Relaxed structures from a DFT study of BuPO3H2 adsorbed on amorphous SiO2 with 4.1 OH per nm²

They can include metastable forms and reference structures, such as a clean host or a free molecule. Learned potentials proposed many of the starting structures, and made any amorphous part.

A slab (C4H23O63PSi29), relaxed in r2SCAN+rVV10 with the first 34 atoms held:
120
Lattice="12.0481 0 0 -0.1842 12.0409 0 0 0 35" pbc="T T F"
H 6.495 8.504 5
H 1.397 2.37 5.221
H 5.891 4.253 5.189
H 11.44 11.547 5.236
O 0.269 11.591 5.618
O 0.771 2.226 5.933
O 8.161 3.645 6.092
H 10.633 4.226 6.212
Si 6.606 3.958 6.436
Si 6.571 8.685 6.449
Si 0.771 0.764 6.654
O 7.192 10.182 6.744
H 2.94 4.14 6.884
Si 9.444 3.98 7.027
O 5.941 2.668 7.147
O 7.549 7.546 7.092
O 5.076 8.57 7.086
O 2.237 0.405 7.21
O 6.488 5.182 7.481
O 9.145 0.083 7.704
O 11.695 0.874 7.784
O 9.067 5.368 7.81
O 3.884 10.753 7.875
O 9.703 2.679 7.951
Si 7.654 6.183 7.968
Si 7.948 10.878 8
Si 3.326 0.06 8.346
Si 10.2 1.178 8.301
Si 4.285 9.267 8.312
O 8.806 9.659 8.647
O 2.967 8.441 8.835
O 6.863 11.426 9.101
O 5.329 9.28 9.562
O 2.308 11.819 9.685
Si 3.022 4.294 8.326
O 3.035 5.891 8.443
O 4.471 1.163 8.66
Si 5.367 2.512 8.667
O 4.386 3.744 8.991
O 1.811 3.59 9.146
O 7.33 6.418 9.538
Si 2.856 7.014 9.559
O 6.529 2.617 9.804
O 10.357 1.105 9.902
O 1.403 6.755 10.239
Si 9.198 9.478 10.216
O 11.734 3.293 10.545
O 10.678 10.017 10.511
O 4.133 7.026 10.573
Si 1.303 3.312 10.66
O 9.008 7.964 10.715
Si 7.107 11.493 10.706
O 9.036 3.192 10.761
Si 10.45 2.383 10.902
Si 4.965 8.396 10.911
O 7.969 0.864 11.039
Si 7.609 2.437 11.004
Si 7.668 7.079 10.969
Si 2.018 0.276 11.146
O 8.176 10.361 11.103
O 1.945 1.913 11.22
O 0.349 11.772 11.412
O 6.41 7.983 11.492
O 1.73 4.568 11.632
Si 1.192 6.116 11.721
O 5.867 11.326 11.728
Si 11.413 10.577 11.836
O 3.982 9.252 11.858
O 7.971 6.048 12.169
O 2.8 11.627 12.251
O 10.709 1.852 12.394
O 11.747 6.1 12.352
O 0.175 9.303 12.408
O 7.119 2.768 12.51
O 1.977 7.21 12.646
O 10.352 11.243 12.896
Si 3.378 10.278 12.957
H 3.043 3.121 13.4
Si 1.17 8.444 13.364
Si 5.957 11.276 13.38
Si 10.296 0.722 13.469
H 8.031 10.433 13.528
Si 8.3 6.429 13.731
O 8.751 0.992 13.833
O 9.769 7.136 13.77
O 6.225 0.735 13.943
Si 7.37 1.873 13.873
Si 11.255 6.524 13.867
O 2.269 9.512 13.864
O 7.143 10.271 13.866
O 4.58 10.673 13.944
H 4.786 4.606 14.195
H 7.076 8.296 14.152
H 4.142 2.165 14.388
C 3.418 2.985 14.419
H 2.38 5.489 14.391
O 7.174 7.362 14.388
O 0.213 7.689 14.436
O 8.413 5.06 14.608
H 4.307 7.051 14.567
O 11.261 0.884 14.764
O 11.167 5.237 14.84
H 0.964 0.58 14.856
C 4.062 4.272 14.946
H 11.859 4.544 14.935
H 9.328 4.893 14.902
O 1.903 0.852 14.963
H 11.545 1.808 14.964
H 7.543 3.711 15.07
O 7.23 2.788 15.171
O 0.706 3.073 15.171
C 3.074 5.398 15.232
P 2.025 2.381 15.347
C 3.772 6.73 15.464
H 3.063 7.513 15.738
H 4.636 4.045 15.847
H 2.465 5.141 16.104
H 4.508 6.651 16.267
O 2.553 2.448 16.844
H 1.872 2.285 17.506

A slab (C4H23O63PSi29), relaxed in r2SCAN+rVV10 with the first 34 atoms held:
120
Lattice="12.0481 0 0 -0.1842 12.0409 0 0 0 35" pbc="T T F"
H 6.495 8.504 5
H 1.397 2.37 5.221
H 5.891 4.253 5.189
H 11.44 11.547 5.236
O 0.269 11.591 5.618
O 0.771 2.226 5.933
O 8.161 3.645 6.092
H 10.633 4.226 6.212
Si 6.606 3.958 6.436
Si 6.571 8.685 6.449
Si 0.771 0.764 6.654
O 7.192 10.182 6.744
H 2.94 4.14 6.884
Si 9.444 3.98 7.027
O 5.941 2.668 7.147
O 7.549 7.546 7.092
O 5.076 8.57 7.086
O 2.237 0.405 7.21
O 6.488 5.182 7.481
O 9.145 0.083 7.704
O 11.695 0.874 7.784
O 9.067 5.368 7.81
O 3.884 10.753 7.875
O 9.703 2.679 7.951
Si 7.654 6.183 7.968
Si 7.948 10.878 8
Si 3.326 0.06 8.346
Si 10.2 1.178 8.301
Si 4.285 9.267 8.312
O 8.806 9.659 8.647
O 2.967 8.441 8.835
O 6.863 11.426 9.101
O 5.329 9.28 9.562
O 2.308 11.819 9.685
Si 3.034 4.33 8.307
O 3.17 5.933 8.346
O 4.464 1.163 8.646
Si 5.339 2.516 8.648
O 4.383 3.754 8.997
O 1.806 3.656 9.1
O 7.326 6.418 9.543
Si 2.917 6.978 9.527
O 6.513 2.595 9.756
O 10.309 1.136 9.917
Si 9.19 9.506 10.233
O 1.62 6.492 10.297
O 11.7 3.325 10.383
O 4.234 7.011 10.535
Si 1.271 3.357 10.611
O 8.968 3.25 10.667
O 9.02 7.979 10.704
O 10.637 10.052 10.665
Si 7.086 11.525 10.701
Si 10.411 2.492 10.832
Si 4.992 8.424 10.911
Si 7.569 2.475 10.961
Si 7.689 7.097 10.955
Si 1.957 0.302 11.117
O 7.925 0.898 11.098
O 1.899 1.925 11.127
O 8.118 10.358 11.094
O 0.265 11.859 11.416
H 4.714 5.587 11.517
O 6.431 7.99 11.507
O 1.676 4.49 11.654
O 5.814 11.351 11.687
O 3.965 9.235 11.838
Si 1.332 6.166 11.917
Si 11.187 10.858 11.965
O 1.099 7.874 12.088
O 8.016 6.072 12.164
O 2.734 11.626 12.221
O 10.625 2.171 12.398
O 7.009 2.896 12.418
O 4.79 5.09 12.365
O -0.074 5.804 12.752
O 9.996 11.659 12.75
Si 3.321 10.271 12.912
O 2.616 6.247 13.083
O 11.763 9.873 13.091
Si 5.894 11.355 13.334
Si 0.846 8.754 13.382
Si 10.138 1.079 13.469
P 3.996 5.786 13.513
H 8.013 10.655 13.473
Si 8.406 6.465 13.693
Si 7.163 2.074 13.825
H 3.926 2.758 13.789
O 9.87 7.133 13.772
O 2.199 9.543 13.815
O 7.147 10.434 13.846
O 6.129 0.832 13.861
O 4.542 10.691 13.89
O 8.644 1.415 13.964
H 2.322 3.426 13.999
O 4.7 7.094 13.973
Si 11.358 6.531 14.05
H 5.69 7.125 14.11
H 7.294 8.438 14.104
O 7.274 7.483 14.302
C 3.283 3.283 14.503
O 0.254 7.764 14.546
O 8.392 5.13 14.627
O 11.181 1.181 14.707
C 3.913 4.634 14.85
H 3.324 0.491 14.86
H 1.661 1.087 14.867
H 7.302 3.865 15.049
O 6.793 3.031 15.061
H 9.248 5 15.075
H 4.93 4.486 15.227
H 11.694 4.642 15.205
O 11.122 5.414 15.234
H 11.188 0.487 15.367
C 2.587 1.042 15.444
H 3.347 5.15 15.634
C 3.105 2.436 15.759
H 4.067 2.367 16.278
H 2.395 0.472 16.355
H 2.418 2.951 16.442

A slab (C4H23O63PSi29), relaxed in r2SCAN+rVV10 with the first 34 atoms held:
120
Lattice="12.0481 0 0 -0.1842 12.0409 0 0 0 35" pbc="T T F"
H 6.495 8.504 5
H 1.397 2.37 5.221
H 5.891 4.253 5.189
H 11.44 11.547 5.236
O 0.269 11.591 5.618
O 0.771 2.226 5.933
O 8.161 3.645 6.092
H 10.633 4.226 6.212
Si 6.606 3.958 6.436
Si 6.571 8.685 6.449
Si 0.771 0.764 6.654
O 7.192 10.182 6.744
H 2.94 4.14 6.884
Si 9.444 3.98 7.027
O 5.941 2.668 7.147
O 7.549 7.546 7.092
O 5.076 8.57 7.086
O 2.237 0.405 7.21
O 6.488 5.182 7.481
O 9.145 0.083 7.704
O 11.695 0.874 7.784
O 9.067 5.368 7.81
O 3.884 10.753 7.875
O 9.703 2.679 7.951
Si 7.654 6.183 7.968
Si 7.948 10.878 8
Si 3.326 0.06 8.346
Si 10.2 1.178 8.301
Si 4.285 9.267 8.312
O 8.806 9.659 8.647
O 2.967 8.441 8.835
O 6.863 11.426 9.101
O 5.329 9.28 9.562
O 2.308 11.819 9.685
Si 3.026 4.29 8.33
O 3.003 5.884 8.463
O 4.464 1.169 8.662
Si 5.372 2.513 8.671
O 4.399 3.754 8.987
O 1.834 3.557 9.159
O 7.321 6.413 9.536
Si 2.848 7.019 9.572
O 6.526 2.61 9.816
O 10.353 1.097 9.899
Si 9.19 9.472 10.22
O 1.403 6.778 10.273
O 11.736 3.277 10.521
O 10.666 10.007 10.53
O 4.132 7.027 10.576
O 9.037 3.19 10.744
Si 1.296 3.309 10.665
O 9.002 7.954 10.706
Si 7.105 11.492 10.708
Si 10.445 2.377 10.896
Si 4.966 8.397 10.911
O 7.974 0.858 11.042
Si 7.616 2.432 11.011
Si 7.661 7.074 10.967
Si 1.999 0.256 11.14
O 8.162 10.351 11.104
O 1.953 1.912 11.269
O 0.319 11.789 11.369
O 6.409 7.986 11.489
O 1.704 4.566 11.642
Si 1.17 6.12 11.743
O 5.86 11.334 11.729
Si 11.407 10.588 11.844
O 3.978 9.25 11.857
O 7.949 6.044 12.17
O 11.713 6.133 12.344
O 2.757 11.604 12.258
O 10.715 1.862 12.384
O 0.223 9.331 12.384
O 7.154 2.764 12.523
O 1.962 7.174 12.708
O 10.37 11.258 12.916
Si 3.377 10.269 12.962
H 2.564 2.131 13.064
Si 1.165 8.452 13.375
Si 5.961 11.287 13.383
Si 10.353 0.75 13.501
H 8.038 10.463 13.607
Si 8.26 6.454 13.73
O 9.717 7.194 13.745
O 8.797 0.999 13.867
Si 7.409 1.872 13.892
H 3.305 4.9 13.913
Si 11.199 6.577 13.851
O 2.289 9.489 13.884
O 7.13 10.26 13.864
O 4.575 10.69 13.939
O 6.266 0.733 13.953
O 2.89 2.049 13.977
H 7.042 8.321 14.137
O 7.119 7.382 14.367
O 0.158 7.74 14.426
O 8.392 5.105 14.629
O 11.359 0.951 14.74
O 0.812 3.328 14.703
H 3.812 7.217 14.734
H 11.809 1.819 14.773
H 11.807 4.583 14.81
O 11.118 5.296 14.829
C 3.301 4.546 14.95
H 9.314 4.943 14.909
P 2.265 3.1 14.977
H 7.566 3.723 15.076
O 7.253 2.8 15.179
H 4.318 4.198 15.164
H 1.857 5.977 15.691
C 3.817 6.872 15.774
C 2.887 5.669 15.901
H 4.846 6.56 15.977
O 2.558 2.471 16.395
H 2.395 8.329 16.525
H 2.038 1.684 16.596
H 4.07 8.877 16.559
C 3.424 8.01 16.704
H 2.898 5.3 16.931
H 3.499 7.704 17.75

A slab (C4H23O63PSi29), relaxed in r2SCAN+rVV10 with the first 34 atoms held:
120
Lattice="12.0481 0 0 -0.1842 12.0409 0 0 0 35" pbc="T T F"
H 6.495 8.504 5
H 1.397 2.37 5.221
H 5.891 4.253 5.189
H 11.44 11.547 5.236
O 0.269 11.591 5.618
O 0.771 2.226 5.933
O 8.161 3.645 6.092
H 10.633 4.226 6.212
Si 6.606 3.958 6.436
Si 6.571 8.685 6.449
Si 0.771 0.764 6.654
O 7.192 10.182 6.744
H 2.94 4.14 6.884
Si 9.444 3.98 7.027
O 5.941 2.668 7.147
O 7.549 7.546 7.092
O 5.076 8.57 7.086
O 2.237 0.405 7.21
O 6.488 5.182 7.481
O 9.145 0.083 7.704
O 11.695 0.874 7.784
O 9.067 5.368 7.81
O 3.884 10.753 7.875
O 9.703 2.679 7.951
Si 7.654 6.183 7.968
Si 7.948 10.878 8
Si 3.326 0.06 8.346
Si 10.2 1.178 8.301
Si 4.285 9.267 8.312
O 8.806 9.659 8.647
O 2.967 8.441 8.835
O 6.863 11.426 9.101
O 5.329 9.28 9.562
O 2.308 11.819 9.685
Si 3.037 4.341 8.3
O 3.164 5.939 8.339
Si 5.333 2.518 8.641
O 4.467 1.16 8.652
O 4.371 3.745 8.999
O 1.795 3.654 9.07
O 7.346 6.418 9.545
Si 2.958 6.977 9.541
O 6.524 2.611 9.737
O 10.315 1.14 9.918
Si 9.188 9.509 10.234
O 1.676 6.442 10.335
O 11.705 3.342 10.384
O 4.259 7.032 10.52
Si 1.276 3.327 10.569
O 8.984 3.252 10.696
O 9.027 7.987 10.707
O 10.638 10.06 10.655
Si 7.084 11.533 10.701
Si 10.427 2.488 10.838
Si 7.574 2.486 10.939
Si 5.012 8.411 10.92
Si 7.697 7.092 10.965
Si 1.966 0.283 11.119
O 7.916 0.915 11.104
O 1.898 1.906 11.108
O 8.13 10.381 11.097
O 0.278 11.846 11.429
O 6.462 8.01 11.514
O 1.766 4.4 11.66
O 5.816 11.379 11.693
O 4.031 9.232 11.905
Si 1.52 6.143 11.966
Si 11.207 10.83 11.965
O 8.061 6.069 12.164
O 1.335 7.829 12.19
O 2.757 11.628 12.218
O 10.684 2.143 12.39
O 6.959 2.945 12.385
H 5.771 4.283 12.592
O 5.178 5.069 12.583
O 10.036 11.633 12.787
H 2.58 3.665 12.864
O 0.177 5.754 12.879
O 2.959 6.136 12.944
Si 3.366 10.296 12.937
O 11.814 9.8 13.031
Si 5.915 11.4 13.341
Si 0.935 8.75 13.418
H 8.027 10.659 13.435
Si 10.168 1.074 13.471
P 3.931 5.098 13.517
O 3.261 3.696 13.608
Si 8.498 6.458 13.688
O 10.012 7.039 13.693
O 6.15 0.884 13.849
Si 7.179 2.117 13.811
O 8.667 1.48 13.904
O 2.24 9.603 13.87
O 7.17 10.495 13.852
O 4.563 10.758 13.921
H 7.297 8.373 14.05
Si 11.484 6.504 14.1
O 7.454 7.477 14.376
O 8.507 5.094 14.595
O 0.329 7.783 14.591
O 11.168 1.176 14.74
O 6.806 3.12 15.005
H 7.371 3.923 15.01
H 4.998 6.504 15.041
H 9.352 4.972 15.061
C 4.39 5.599 15.149
H 11.26 0.417 15.318
O 11.222 5.438 15.319
H 11.85 4.717 15.407
H 5.044 4.816 15.547
H 2.5 6.557 15.575
C 3.173 5.835 16.049
H 2.616 4.898 16.155
H 4.131 7.282 17.31
C 3.563 6.354 17.427
H 1.667 7.321 17.829
H 4.235 5.638 17.911
C 2.34 6.601 18.299
H 1.778 5.678 18.457
H 2.62 6.991 19.279

The free adsorbate (C4H11O3P), relaxed in r2SCAN+rVV10:
19
C4H11O3P
C 0.704 2.719 0.213
C 0.024 1.461 -0.308
C 0.946 0.247 -0.249
C 0.309 -1.041 -0.776
P -0.969 -1.724 0.276
O -2.167 -0.928 0.575
O -1.302 -3.113 -0.452
O -0.128 -2.137 1.575
H 1 2.598 1.257
H 1.605 2.949 -0.361
H 0.042 3.583 0.154
H -0.295 1.614 -1.345
H -0.885 1.258 0.262
H 1.845 0.45 -0.84
H 1.287 0.09 0.779
H -0.147 -0.882 -1.757
H 1.055 -1.831 -0.897
H -2.255 -3.253 -0.474
H -0.669 -2.06 2.369
